Relaxed point defects in CsAu (Pm-3m)

Each is one defect in a periodic cell, named by the atoms that it adds and removes. Nearby atoms may have rearranged, and its site needn't be the most stable one. Unless it was free, the lattice is the bulk crystal's, which may come from another functional.

One interstitial Cs atom (Au27Cs28, charge +1), loosely relaxed in r2SCAN:
55
Lattice="0 0 -12.8222 0 -12.8222 0 -12.8222 0 0" pbc="T T T"
Cs -4.256 -12.543 -12.767
Cs -7.698 -0.772 -12.757
Cs -0.775 -0.686 -12.752
Cs -8.469 -4.542 -12.749
Cs -4.266 -4.523 -12.673
Cs -0.099 -4.511 -12.733
Au -10.66 -1.993 -11.345
Au -6.588 -10.652 -10.795
Au -1.991 -10.622 -10.741
Au -10.684 -6.742 -10.69
Au -6.417 -6.569 -10.581
Au -2.125 -6.583 -10.597
Au -10.718 -9.622 -10.545
Au -2.771 -2.188 -10.476
Au -5.728 -2.191 -10.439
Cs -12.766 -12.699 -8.582
Cs -8.597 -12.724 -8.592
Cs -12.817 -4.216 -8.629
Cs -8.555 -4.22 -8.627
Cs -4.285 -8.619 -8.514
Cs -4.264 -12.613 -8.435
Cs -4.263 -4.491 -8.42
Cs -8.509 -8.465 -8.3
Cs -0.052 -8.444 -8.284
Au -6.401 -2.117 -6.577
Au -2.145 -2.121 -6.561
Au -6.424 -6.374 -6.397
Au -2.142 -6.377 -6.397
Au -10.693 -2.144 -6.446
Au -6.446 -10.651 -6.325
Au -2.111 -10.637 -6.315
Au -10.684 -6.162 -6.319
Au -10.684 -10.708 -6.199
Cs -4.268 -4.339 -4.494
Cs -4.285 -12.77 -4.354
Cs -8.441 -8.32 -4.298
Cs -0.131 -8.298 -4.3
Cs -8.439 -0.142 -4.3
Cs -0.151 -0.149 -4.312
Cs -4.287 -8.59 -4.23
Cs -8.48 -4.13 -4.202
Cs -0.063 -4.135 -4.196
Au -10.726 -10.563 -3.387
Au -10.676 -6.291 -2.151
Au -6.278 -6.345 -2.185
Au -2.28 -6.334 -2.187
Au -5.703 -2.318 -2.158
Au -2.011 -10.767 -2.064
Au -2.788 -2.272 -2.147
Au -6.573 -10.786 -2.033
Au -10.666 -2.132 -1.441
Cs -10.601 -11.645 -0.292
Cs -8.402 -8.407 -0.095
Cs -0.152 -8.427 -0.131
Cs -4.278 -8.577 -0.003

One interstitial Au atom (Au28Cs27, charge +1), loosely relaxed in r2SCAN:
55
Lattice="0 0 -12.8222 0 -12.8222 0 -12.8222 0 0" pbc="T T T"
Cs -8.511 -8.615 -12.803
Cs -0.041 -8.615 -12.795
Cs -7.751 -0.1 -12.679
Cs -0.796 -0.091 -12.679
Au -10.68 -11.655 -12.25
Au -10.696 -1.541 -11.174
Au -10.683 -6.397 -10.758
Au -6.387 -6.34 -10.758
Au -2.165 -6.339 -10.754
Au -5.751 -10.692 -10.665
Au -2.787 -10.68 -10.668
Au -5.747 -2.259 -10.677
Au -2.811 -2.251 -10.684
Au -10.687 -10.974 -9.783
Cs -8.375 -8.471 -8.667
Cs -0.172 -8.467 -8.657
Cs -8.541 -4.234 -8.64
Cs -0.003 -4.233 -8.644
Cs -8.236 -0.234 -8.611
Cs -0.312 -0.242 -8.612
Cs -4.273 -8.436 -8.442
Cs -4.277 -4.433 -8.393
Cs -4.272 -0.039 -8.309
Au -10.706 -10.791 -7.15
Au -10.685 -6.461 -6.548
Au -6.508 -10.664 -6.37
Au -2.031 -10.669 -6.367
Au -6.544 -6.424 -6.362
Au -2.004 -6.407 -6.365
Au -10.683 -2.101 -6.428
Au -6.419 -2.266 -6.263
Au -2.131 -2.273 -6.267
Cs -4.274 -12.806 -4.349
Cs -12.745 -8.554 -4.291
Cs -8.632 -8.561 -4.296
Cs -4.272 -8.542 -4.332
Cs -4.273 -4.432 -4.294
Cs -12.759 -4.33 -4.326
Cs -8.607 -4.34 -4.327
Cs -8.549 -0.058 -4.238
Cs -0.001 -0.064 -4.233
Au -6.346 -2.262 -2.352
Au -6.398 -10.603 -2.287
Au -2.153 -10.607 -2.283
Au -2.205 -2.268 -2.345
Au -6.557 -6.485 -2.24
Au -1.989 -6.475 -2.233
Au -10.688 -6.396 -2.068
Au -10.678 -10.982 -2.014
Au -10.685 -1.001 -1.24
Cs -4.273 0 -0.317
Cs -4.275 -4.431 -0.196
Cs -4.276 -8.44 -0.134
Cs -8.537 -4.162 -0.017
Cs -0.009 -4.158 -0.012

One interstitial Au atom (Au28Cs27, charge -1), loosely relaxed in r2SCAN:
55
Lattice="0 0 -12.8222 0 -12.8222 0 -12.8222 0 0" pbc="T T T"
Cs -0.077 -8.553 -12.772
Cs -8.484 -8.566 -12.736
Au -10.719 -11.059 -11.993
Au -10.679 -2.144 -10.788
Au -6.246 -10.718 -10.711
Au -2.303 -10.722 -10.744
Au -6.29 -6.319 -10.726
Au -2.252 -6.33 -10.735
Au -6.312 -2.25 -10.72
Au -2.247 -2.262 -10.736
Au -10.684 -6.461 -10.633
Au -10.635 -10.383 -9.431
Cs -8.464 -0.043 -8.666
Cs -0.058 -0.027 -8.709
Cs -8.545 -4.251 -8.591
Cs -0.008 -4.248 -8.597
Cs -4.258 -8.522 -8.544
Cs -0.25 -8.37 -8.498
Cs -8.278 -8.331 -8.455
Cs -4.263 -4.263 -8.494
Cs -4.259 -0.076 -8.535
Au -10.726 -10.644 -6.706
Au -10.706 -6.399 -6.464
Au -10.689 -2.134 -6.511
Au -6.357 -10.711 -6.444
Au -2.174 -10.718 -6.447
Au -6.445 -2.157 -6.386
Au -2.091 -2.151 -6.392
Au -6.333 -6.335 -6.305
Au -2.166 -6.35 -6.322
Cs -12.751 -12.778 -4.334
Cs -8.634 -12.763 -4.348
Cs -12.756 -8.649 -4.287
Cs -8.61 -8.63 -4.299
Cs -4.266 -8.579 -4.302
Cs -12.77 -4.31 -4.301
Cs -8.61 -4.319 -4.33
Cs -4.272 -4.293 -4.309
Cs -4.285 -0.017 -4.319
Au -6.416 -2.239 -2.328
Au -2.182 -2.248 -2.319
Au -6.387 -10.701 -2.172
Au -2.188 -10.703 -2.172
Au -6.448 -6.451 -2.231
Au -2.108 -6.447 -2.226
Au -10.67 -2.228 -2.187
Au -10.685 -6.471 -2.114
Au -10.647 -10.722 -1.917
Cs -0.25 -0.259 -0.19
Cs -8.327 -0.239 -0.15
Cs -4.284 -8.529 -0.075
Cs -4.286 -4.312 -0.15
Cs -4.295 -0.083 -0.102
Cs -12.819 -4.351 -0.028
Cs -8.55 -4.356 -0.028

One interstitial Au atom (Au28Cs27, charge +2, atomic moments summing to 0.4 μB), loosely relaxed in r2SCAN:
55
Lattice="0 0 -12.8222 0 -12.8222 0 -12.8222 0 0" pbc="T T T"
Cs -8.464 -8.573 -12.779
Cs -0.084 -8.565 -12.769
Cs -8.458 -4.235 -12.808
Cs -0.069 -4.219 -12.8
Cs -7.712 -0.002 -12.669
Cs -0.842 -0.015 -12.661
Au -10.689 -11.567 -12.206
Au -10.651 -1.428 -11.315
Au -5.732 -10.709 -10.674
Au -2.81 -10.712 -10.671
Au -10.685 -6.38 -10.713
Au -6.321 -6.381 -10.742
Au -2.228 -6.357 -10.742
Au -5.753 -2.228 -10.696
Au -2.841 -2.215 -10.703
Au -10.702 -11.007 -9.715
Cs -8.356 -8.492 -8.657
Cs -0.207 -8.477 -8.657
Cs -8.478 -4.282 -8.608
Cs -0.068 -4.286 -8.605
Cs -0.399 -0.259 -8.595
Cs -8.164 -0.223 -8.59
Cs -4.272 -8.452 -8.419
Cs -4.285 -4.419 -8.39
Cs -4.281 -0.046 -8.287
Au -10.726 -10.835 -7.113
Au -10.681 -6.485 -6.585
Au -10.676 -2.083 -6.507
Au -6.513 -6.444 -6.351
Au -2.036 -6.418 -6.351
Au -6.511 -10.67 -6.326
Au -2.026 -10.683 -6.344
Au -6.427 -2.267 -6.241
Au -2.141 -2.285 -6.239
Cs -12.737 -4.361 -4.36
Cs -8.613 -4.378 -4.356
Cs -12.776 -8.514 -4.32
Cs -8.603 -8.531 -4.331
Cs -4.258 -8.539 -4.316
Cs -4.276 -4.412 -4.278
Cs -8.49 -0.068 -4.319
Cs -0.056 -0.08 -4.327
Cs -4.269 -0.001 -4.335
Au -2.093 -2.251 -2.366
Au -6.45 -2.242 -2.363
Au -6.441 -10.615 -2.318
Au -2.066 -10.628 -2.314
Au -6.551 -6.488 -2.248
Au -1.987 -6.444 -2.237
Au -10.685 -6.417 -2.053
Au -10.703 -11.068 -1.99
Au -10.692 -0.885 -1.173
Cs -4.276 -0.034 -0.394
Cs -4.261 -8.46 -0.161
Cs -4.276 -4.416 -0.21

Cs in place of one Au atom (Au26Cs28, charge +2), relaxed in r2SCAN:
54
Lattice="0 0 -12.8222 0 -12.8222 0 -12.8222 0 0" pbc="T T T"
Cs -0.017 -4.277 -12.819
Cs -10.708 -10.686 -10.683
Au -6.848 -10.684 -10.685
Au -1.743 -10.691 -10.684
Au -10.704 -6.841 -10.683
Au -6.405 -6.387 -10.688
Au -2.185 -6.381 -10.686
Au -6.403 -2.164 -10.687
Au -2.181 -2.166 -10.685
Au -10.704 -1.711 -10.685
Cs -8.573 -4.275 -8.551
Cs -4.297 -8.547 -8.547
Cs -4.298 -4.274 -8.548
Cs -0.023 -4.275 -8.549
Cs -4.298 -0.007 -8.542
Cs -8.356 -8.344 -8.343
Cs -0.243 -8.344 -8.346
Cs -8.354 -0.205 -8.343
Cs -0.238 -0.206 -8.346
Au -10.705 -10.684 -6.841
Au -6.404 -10.687 -6.384
Au -2.181 -10.689 -6.384
Au -10.705 -6.395 -6.397
Au -10.707 -2.153 -6.398
Au -2.224 -6.35 -6.346
Au -6.37 -6.336 -6.344
Au -6.378 -2.213 -6.336
Au -2.219 -2.202 -6.347
Cs -8.573 -12.821 -4.275
Cs -0.017 -8.553 -4.277
Cs -8.569 -8.546 -4.277
Cs -4.297 -8.548 -4.277
Cs -8.596 -4.276 -4.274
Cs -4.291 -4.274 -4.272
Cs -0.005 -4.277 -4.274
Cs -4.298 -0.002 -4.274
Cs -0.02 -0.001 -4.274
Au -6.406 -10.683 -2.162
Au -2.185 -10.686 -2.17
Au -10.704 -6.402 -2.151
Au -6.371 -6.339 -2.21
Au -2.212 -6.349 -2.206
Au -10.702 -2.154 -2.153
Au -6.372 -2.204 -2.211
Au -2.215 -2.203 -2.199
Au -10.703 -10.684 -1.713
Cs -8.356 -8.345 -0.203
Cs -0.242 -8.347 -0.202
Cs -8.355 -0.205 -0.205
Cs -0.237 -0.204 -0.205
Cs -4.295 -8.543 -0.007
Cs -8.569 -4.273 -0.002
Cs -4.295 -4.273 -0.003
Cs -4.295 -0.002 -0.003

Au in place of one Cs atom (Au28Cs26, charge +2), loosely relaxed in r2SCAN:
54
Lattice="0 0 -12.8222 0 -12.8222 0 -12.8222 0 0" pbc="T T T"
Cs -4.169 -8.588 -12.791
Cs -8.498 -8.495 -12.81
Cs -4.26 -4.259 -12.777
Cs -8.596 -4.164 -12.789
Cs -8.321 -12.718 -12.714
Cs -12.731 -8.304 -12.725
Au -11.672 -11.656 -11.694
Au -1.607 -11.521 -11.518
Au -11.55 -1.582 -11.509
Au -1.501 -1.47 -10.942
Au -6.379 -6.394 -10.681
Au -6.365 -10.579 -10.586
Au -10.576 -6.371 -10.587
Au -2.15 -6.399 -10.591
Au -6.404 -2.158 -10.595
Cs -4.166 -12.796 -8.601
Cs -12.778 -4.171 -8.601
Cs -8.454 -12.816 -8.453
Cs -12.8 -8.481 -8.475
Cs -8.451 -8.47 -8.455
Cs -4.256 -8.495 -8.478
Cs -8.46 -4.289 -8.475
Cs -4.235 -4.248 -8.522
Cs -12.723 -12.745 -8.334
Au -6.362 -10.68 -6.362
Au -10.585 -10.601 -6.378
Au -2.141 -10.617 -6.405
Au -10.672 -6.376 -6.376
Au -6.332 -6.372 -6.356
Au -2.06 -6.395 -6.401
Au -10.582 -2.165 -6.395
Au -2.163 -2.171 -6.417
Au -6.385 -2.08 -6.392
Cs -0.071 -0.086 -4.442
Cs -4.253 -12.797 -4.258
Cs -8.472 -8.482 -4.277
Cs -12.783 -4.263 -4.27
Cs -8.497 -4.251 -4.252
Cs -4.262 -4.273 -4.261
Cs -8.595 -12.784 -4.16
Cs -12.766 -8.595 -4.175
Cs -4.208 -8.529 -4.24
Au -6.39 -10.59 -2.164
Au -10.591 -6.38 -2.164
Au -2.152 -6.412 -2.163
Au -6.425 -2.163 -2.158
Au -6.375 -6.385 -2.088
Au -2.1 -2.117 -2.098
Au -11.523 -11.463 -1.613
Au -1.469 -10.911 -1.468
Au -10.94 -1.39 -1.441
Au -0.581 -0.537 -0.574
Cs -0.074 -4.433 -0.086
Cs -4.454 -0.071 -0.086

Au in place of one Cs atom (Au28Cs26, charge +4), loosely relaxed in r2SCAN:
54
Lattice="0 0 -12.8222 0 -12.8222 0 -12.8222 0 0" pbc="T T T"
Cs -8.515 -8.472 -12.779
Cs -4.367 -8.453 -12.801
Cs -0.109 -4.729 -12.813
Cs -4.332 -4.251 -12.794
Cs -8.661 -4.189 -12.806
Cs -12.796 -8.578 -12.646
Au -1.042 -12.413 -12.314
Au -11.289 -11.99 -11.377
Au -0.746 -1.815 -10.87
Au -6.534 -6.254 -10.769
Au -6.403 -10.615 -10.675
Au -6.474 -2.125 -10.651
Au -10.664 -6.421 -10.621
Au -2.219 -6.45 -10.592
Au -10.789 -1.781 -10.565
Cs -4.501 -8.301 -8.565
Cs -4.361 -12.802 -8.528
Cs -8.475 -12.661 -8.5
Cs -8.514 -8.391 -8.485
Cs -8.587 -4.213 -8.502
Cs -4.335 -4.208 -8.534
Cs -0.075 -12.531 -8.364
Cs -12.816 -8.32 -8.371
Cs -0.043 -4.317 -8.388
Au -2.477 -10.333 -6.64
Au -6.301 -10.573 -6.477
Au -2.16 -2.088 -6.476
Au -10.617 -10.502 -6.419
Au -2.25 -6.434 -6.409
Au -6.497 -6.256 -6.409
Au -6.508 -2.084 -6.381
Au -10.703 -6.278 -6.288
Au -10.859 -1.934 -5.279
Cs -0.416 -12.293 -4.778
Cs -4.317 -12.775 -4.304
Cs -8.362 -12.541 -4.291
Cs -8.471 -8.393 -4.315
Cs -4.378 -8.414 -4.301
Cs -4.369 -4.26 -4.332
Cs -0.056 -8.413 -4.238
Cs -0.286 -4.351 -4.156
Cs -8.517 -4.279 -4.178
Au -11.373 -1.362 -2.78
Au -6.391 -2.144 -2.186
Au -6.352 -10.534 -2.123
Au -10.695 -6.479 -2.133
Au -2.289 -6.52 -2.084
Au -6.4 -6.319 -2.04
Au -1.575 -11.162 -1.829
Au -1.222 -1.137 -1.806
Au -11.789 -11.851 -1.352
Au -11.831 -1.538 -0.186
Cs -8.312 -12.799 -0.117
Cs -4.477 -0.038 -0.005

Au in place of one Cs atom (Au28Cs26, charge -2), loosely relaxed in r2SCAN:
54
Lattice="0 0 -12.8222 0 -12.8222 0 -12.8222 0 0" pbc="T T T"
Au -0.031 -11.393 -12.787
Cs -8.375 -4.306 -12.769
Cs -4.36 -4.303 -12.818
Cs -0.055 -3.737 -12.791
Au -6.414 -10.819 -10.86
Au -10.88 -10.652 -10.944
Au -1.946 -10.683 -10.906
Au -6.381 -6.527 -10.651
Au -2.179 -6.192 -10.667
Au -10.642 -6.142 -10.612
Au -6.399 -2.094 -10.648
Au -10.442 -2.481 -10.475
Au -2.38 -2.404 -10.466
Cs -12.808 -0.087 -8.936
Cs -12.82 -8.593 -8.667
Cs -8.598 -12.78 -8.594
Cs -4.222 -12.765 -8.585
Cs -8.606 -8.685 -8.614
Cs -4.197 -8.682 -8.617
Cs -8.432 -4.363 -8.455
Cs -0.013 -4.293 -8.458
Cs -4.366 -4.336 -8.45
Au -10.67 -6.507 -6.453
Au -10.889 -10.815 -6.428
Au -1.907 -10.839 -6.411
Au -6.433 -10.704 -6.396
Au -6.397 -6.696 -6.426
Au -2.153 -6.534 -6.434
Au -10.647 -2.14 -6.433
Au -2.177 -2.095 -6.402
Au -6.408 -2.023 -6.412
Cs -8.389 -4.379 -4.437
Cs -4.36 -4.369 -4.383
Cs -0.05 -4.312 -4.442
Cs -8.646 -12.82 -4.194
Cs -4.23 -12.765 -4.238
Cs -4.2 -8.696 -4.231
Cs -12.807 -8.568 -4.191
Cs -8.65 -8.649 -4.188
Cs -12.8 -0.114 -3.875
Au -2.372 -2.432 -2.382
Au -10.484 -2.774 -2.336
Au -6.377 -6.517 -2.172
Au -2.202 -6.197 -2.2
Au -6.389 -2.133 -2.186
Au -10.668 -5.81 -2.138
Au -6.411 -10.796 -1.991
Au -1.889 -10.65 -1.904
Au -10.944 -10.662 -1.849
Cs -8.617 -8.555 -0.009
Cs -4.187 -8.594 -0.006
Cs -12.791 -8.053 -0.024
Cs -8.92 -0.124 -0.02
Cs -3.934 -0.079 -0.017

Au in place of one Cs atom (Au28Cs26, charge +3, atomic moments summing to 0.4 μB), loosely relaxed in r2SCAN:
54
Lattice="0 0 -12.8222 0 -12.8222 0 -12.8222 0 0" pbc="T T T"
Cs -8.554 -8.515 -12.77
Cs -4.31 -8.513 -12.813
Cs -0.082 -4.707 -12.801
Cs -8.692 -4.167 -12.779
Cs -4.29 -4.226 -12.788
Cs -12.794 -8.62 -12.69
Au -1.07 -12.404 -12.402
Au -11.337 -11.974 -11.495
Au -0.791 -1.813 -10.945
Au -6.398 -10.617 -10.658
Au -6.507 -6.262 -10.733
Au -2.219 -6.456 -10.598
Au -10.664 -6.446 -10.584
Au -6.465 -2.135 -10.63
Au -10.839 -1.763 -10.565
Cs -4.371 -12.816 -8.53
Cs -8.507 -12.681 -8.481
Cs -0.115 -12.507 -8.452
Cs -8.494 -8.371 -8.455
Cs -4.485 -8.294 -8.541
Cs -8.616 -4.18 -8.476
Cs -4.337 -4.21 -8.513
Cs -0.023 -4.253 -8.366
Cs -0.021 -8.282 -8.34
Au -2.5 -10.36 -6.595
Au -10.609 -10.446 -6.477
Au -2.234 -2.095 -6.498
Au -6.292 -10.542 -6.42
Au -2.251 -6.372 -6.36
Au -6.464 -6.261 -6.356
Au -10.7 -6.3 -6.276
Au -6.493 -2.082 -6.346
Au -10.806 -1.947 -5.38
Cs -0.342 -12.355 -4.803
Cs -8.409 -12.547 -4.262
Cs -8.472 -8.408 -4.281
Cs -4.356 -4.228 -4.266
Cs -4.276 -12.776 -4.24
Cs -0.054 -8.451 -4.193
Cs -4.366 -8.436 -4.244
Cs -8.539 -4.269 -4.131
Cs -0.247 -4.289 -4.136
Au -11.259 -1.481 -2.81
Au -6.398 -2.156 -2.169
Au -6.378 -10.537 -2.106
Au -10.681 -6.499 -2.119
Au -2.288 -6.476 -2.087
Au -6.415 -6.311 -1.996
Au -1.666 -11.132 -1.865
Au -1.215 -1.17 -1.91
Au -11.793 -11.821 -1.511
Au -11.786 -1.529 -0.242
Cs -8.356 -12.814 -0.117
Cs -4.453 -0.06 -0.019

Au in place of one Cs atom (Au28Cs26, charge +1, atomic moments summing to 0.4 μB), loosely relaxed in r2SCAN:
54
Lattice="0 0 -12.8222 0 -12.8222 0 -12.8222 0 0" pbc="T T T"
Cs -4.147 -8.619 -12.782
Cs -4.259 -4.258 -12.8
Cs -8.626 -4.142 -12.777
Cs -8.315 -12.721 -12.713
Cs -12.723 -8.315 -12.715
Au -11.658 -11.664 -11.692
Au -1.592 -11.509 -11.501
Au -11.513 -1.589 -11.495
Au -1.467 -1.462 -10.925
Au -6.389 -6.394 -10.684
Au -6.372 -10.574 -10.583
Au -10.571 -6.381 -10.583
Au -2.156 -6.382 -10.601
Au -6.383 -2.159 -10.597
Cs -4.13 -12.781 -8.634
Cs -12.774 -4.134 -8.639
Cs -12.815 -8.491 -8.495
Cs -4.246 -8.501 -8.493
Cs -8.479 -4.264 -8.486
Cs -4.229 -4.237 -8.524
Cs -8.479 -0.001 -8.483
Cs -8.441 -8.458 -8.45
Cs -12.717 -12.722 -8.333
Au -6.366 -10.685 -6.377
Au -10.584 -10.592 -6.399
Au -2.145 -10.606 -6.379
Au -10.672 -6.377 -6.387
Au -6.375 -6.395 -6.37
Au -2.069 -6.411 -6.413
Au -10.594 -2.16 -6.377
Au -2.159 -2.159 -6.426
Au -6.402 -2.068 -6.409
Cs -0.1 -0.111 -4.373
Cs -4.258 -12.818 -4.258
Cs -8.5 -8.51 -4.257
Cs -12.813 -4.274 -4.273
Cs -4.263 -4.27 -4.265
Cs -4.213 -8.525 -4.225
Cs -8.507 -4.236 -4.236
Cs -8.627 -12.773 -4.132
Cs -12.765 -8.63 -4.139
Au -6.368 -10.597 -2.165
Au -10.592 -6.366 -2.167
Au -2.157 -6.423 -2.151
Au -6.397 -6.394 -2.087
Au -6.425 -2.158 -2.144
Au -2.112 -2.128 -2.106
Au -11.493 -11.462 -1.611
Au -1.443 -10.91 -1.457
Au -10.915 -1.397 -1.434
Au -0.567 -0.548 -0.569
Cs -0.105 -4.356 -0.123
Cs -4.378 -0.097 -0.105
Cs -8.524 -8.521 0

Au in place of one Cs atom (Au28Cs26, charge +5, atomic moments summing to 0.5 μB), loosely relaxed in r2SCAN:
54
Lattice="0 0 -12.8222 0 -12.8222 0 -12.8222 0 0" pbc="T T T"
Cs -8.487 -8.438 -12.786
Cs -4.4 -8.433 -12.75
Cs -4.407 -4.302 -12.785
Cs -4.524 -0.052 -12.778
Cs -12.808 -8.564 -12.673
Au -1.048 -12.415 -12.312
Au -11.293 -12.07 -11.461
Au -0.65 -1.767 -10.898
Au -6.45 -10.633 -10.654
Au -6.553 -6.242 -10.725
Au -10.681 -6.395 -10.622
Au -2.206 -6.401 -10.601
Au -6.614 -2.121 -10.65
Au -10.698 -1.829 -10.574
Cs -4.489 -8.303 -8.567
Cs -4.435 -12.809 -8.495
Cs -8.479 -12.636 -8.464
Cs -8.513 -8.369 -8.464
Cs -4.398 -4.213 -8.499
Cs -0.112 -12.404 -8.392
Cs -0.012 -8.274 -8.377
Cs -0.038 -4.302 -8.406
Cs -8.589 -4.236 -8.444
Au -2.494 -10.362 -6.616
Au -6.31 -10.558 -6.483
Au -2.116 -2.041 -6.51
Au -10.65 -10.476 -6.424
Au -2.256 -6.366 -6.429
Au -6.481 -6.266 -6.398
Au -10.733 -6.247 -6.281
Au -6.556 -2.07 -6.328
Au -10.794 -1.953 -5.249
Cs -0.374 -12.293 -4.813
Cs -4.323 -12.752 -4.326
Cs -8.318 -12.516 -4.303
Cs -8.462 -8.392 -4.327
Cs -4.38 -8.409 -4.29
Cs -0.096 -8.389 -4.287
Cs -4.371 -4.268 -4.332
Cs -0.282 -4.369 -4.194
Cs -8.474 -4.333 -4.138
Au -11.331 -1.413 -2.786
Au -10.717 -6.518 -2.153
Au -6.35 -2.142 -2.217
Au -6.314 -10.535 -2.112
Au -2.274 -6.538 -2.06
Au -6.411 -6.366 -2.045
Au -1.64 -11.193 -1.834
Au -1.112 -1.112 -1.772
Au -11.835 -11.89 -1.346
Cs -8.266 -12.817 -0.163
Au -11.751 -1.57 -0.179
Cs -0.082 -4.755 -0.019
Cs -8.642 -4.247 -0.011

Au in place of one Cs atom (Au28Cs26, charge -1, atomic moments summing to 0.4 μB), loosely relaxed in r2SCAN:
54
Lattice="0 0 -12.8222 0 -12.8222 0 -12.8222 0 0" pbc="T T T"
Au -0.019 -11.195 -12.806
Cs -8.362 -4.306 -12.759
Cs -4.334 -4.334 -12.807
Cs -0.079 -3.688 -12.774
Au -10.901 -10.698 -10.965
Au -1.917 -10.711 -10.92
Au -6.45 -10.771 -10.801
Au -6.371 -6.556 -10.652
Au -2.223 -6.295 -10.602
Au -10.607 -6.17 -10.603
Au -6.365 -2.109 -10.632
Au -10.452 -2.466 -10.474
Au -2.4 -2.323 -10.442
Cs -12.803 -0.101 -8.819
Cs -8.582 -12.809 -8.58
Cs -4.25 -12.755 -8.566
Cs -8.606 -8.663 -8.601
Cs -4.22 -8.695 -8.59
Cs -12.807 -8.606 -8.64
Cs -8.421 -4.355 -8.459
Cs -4.347 -4.361 -8.464
Cs -0.028 -4.321 -8.481
Au -10.807 -10.786 -6.407
Au -1.969 -10.794 -6.387
Au -6.46 -10.701 -6.385
Au -6.391 -6.688 -6.429
Au -2.155 -6.563 -6.437
Au -10.676 -6.501 -6.444
Au -10.663 -2.159 -6.449
Au -2.177 -2.098 -6.441
Au -6.388 -2.04 -6.429
Cs -8.374 -4.371 -4.444
Cs -4.345 -4.354 -4.394
Cs -0.084 -4.311 -4.435
Cs -4.242 -12.787 -4.263
Cs -4.228 -8.689 -4.245
Cs -12.797 -8.562 -4.207
Cs -8.638 -8.623 -4.196
Cs -8.615 -0.054 -4.219
Cs -12.787 -0.152 -3.975
Au -2.396 -2.38 -2.357
Au -10.493 -2.788 -2.33
Au -6.367 -6.52 -2.17
Au -2.246 -6.284 -2.244
Au -10.652 -5.803 -2.158
Au -6.35 -2.15 -2.175
Au -6.434 -10.784 -2.052
Au -10.93 -10.695 -1.865
Au -1.877 -10.701 -1.907
Cs -4.206 -8.618 -0.009
Cs -8.604 -8.546 -0.017
Cs -12.777 -7.859 -0.037
Cs -8.827 -0.161 -0.029
Cs -4.045 -0.085 -0.006

One Au vacancy (Au53Cs54, charge +1), relaxed in r2SCAN:
107
Lattice="12.8222 12.8222 0 12.8222 0 -12.8222 0 12.8222 -12.8222" pbc="T T T"
Au 19.233 19.233 -23.506
Au 23.507 23.508 -23.508
Cs 21.37 21.37 -21.372
Cs 12.73 12.73 -21.283
Cs 17.189 17.184 -21.278
Au 14.961 14.954 -19.369
Au 10.687 10.687 -19.236
Au 14.957 10.686 -19.234
Au 10.683 14.962 -19.232
Au 19.234 14.957 -19.233
Au 14.958 19.233 -19.234
Au 19.232 19.232 -19.235
Au 23.505 19.236 -19.232
Au 19.236 23.506 -19.232
Cs 8.548 8.548 -17.095
Cs 12.824 8.549 -17.097
Cs 8.548 12.824 -17.096
Cs 12.826 12.825 -17.07
Cs 17.094 12.824 -17.071
Cs 12.827 17.091 -17.073
Cs 17.092 17.092 -17.07
Cs 21.37 17.094 -17.096
Cs 17.094 21.37 -17.096
Au 10.687 6.41 -14.958
Au 14.959 6.413 -14.961
Au 6.41 10.687 -14.959
Au 10.684 10.684 -14.962
Au 14.959 10.682 -14.962
Au 19.235 10.683 -14.96
Au 6.411 14.96 -14.959
Au 10.682 14.959 -14.963
Au 14.959 14.959 -14.975
Au 19.236 14.959 -14.962
Au 23.507 14.961 -14.959
Au 10.683 19.235 -14.961
Au 14.959 19.236 -14.963
Au 19.235 19.235 -14.962
Au 14.96 23.507 -14.959
Cs 12.73 4.371 -12.913
Cs 4.365 12.736 -12.915
Cs 8.548 8.548 -12.821
Cs 12.826 8.575 -12.818
Cs 17.092 8.574 -12.818
Cs 8.574 12.826 -12.819
Cs 12.824 12.824 -12.82
Cs 17.095 12.824 -12.821
Cs 21.344 12.825 -12.82
Cs 8.573 17.093 -12.818
Cs 12.824 17.095 -12.82
Cs 17.095 17.095 -12.821
Cs 21.344 17.093 -12.82
Cs 12.826 21.346 -12.819
Cs 17.093 21.344 -12.82
Au 10.817 2.139 -10.689
Au 14.96 6.28 -10.68
Au 6.415 6.414 -10.685
Au 10.684 6.412 -10.684
Au 6.413 10.683 -10.686
Au 10.682 10.682 -10.685
Au 14.959 10.669 -10.685
Au 19.236 10.682 -10.685
Au 2.135 10.82 -10.685
Au 6.275 14.96 -10.685
Au 10.669 14.959 -10.685
Au 14.959 14.959 -10.685
Au 19.249 14.959 -10.685
Au 10.682 19.236 -10.685
Au 14.959 19.249 -10.685
Cs 8.523 4.27 -8.552
Cs 4.27 8.522 -8.552
Cs 12.825 8.575 -8.55
Cs 17.094 8.574 -8.551
Cs 8.574 12.826 -8.551
Cs 17.094 12.824 -8.55
Cs 21.343 12.826 -8.553
Cs 8.574 17.093 -8.552
Cs 12.827 21.347 -8.553
Cs 12.733 4.36 -8.458
Cs 8.548 8.548 -8.549
Cs 4.367 12.727 -8.46
Cs 12.824 12.824 -8.55
Cs 12.824 17.095 -8.55
Cs 17.095 17.095 -8.55
Au 6.415 2.137 -6.408
Au 2.137 6.414 -6.408
Au 6.413 6.412 -6.409
Au 10.686 6.409 -6.411
Au 6.41 10.686 -6.412
Au 10.684 10.683 -6.409
Au 14.959 10.682 -6.408
Au 10.682 14.959 -6.408
Au 14.959 14.959 -6.395
Cs 4.271 4.271 -4.299
Cs 8.547 4.273 -4.274
Cs 4.273 8.548 -4.274
Cs 8.548 8.548 -4.275
Cs 12.824 8.549 -4.274
Cs 8.548 12.824 -4.274
Cs 12.826 12.826 -4.299
Cs 17.092 12.827 -4.298
Cs 12.824 17.093 -4.3
Au 6.41 6.41 -2.136
Au 10.686 10.686 -2.136
Au 2.137 2.142 -2.002
Cs 4.363 4.365 -0.085
Cs 12.734 12.735 -0.091
Cs 8.548 8.548 0.002
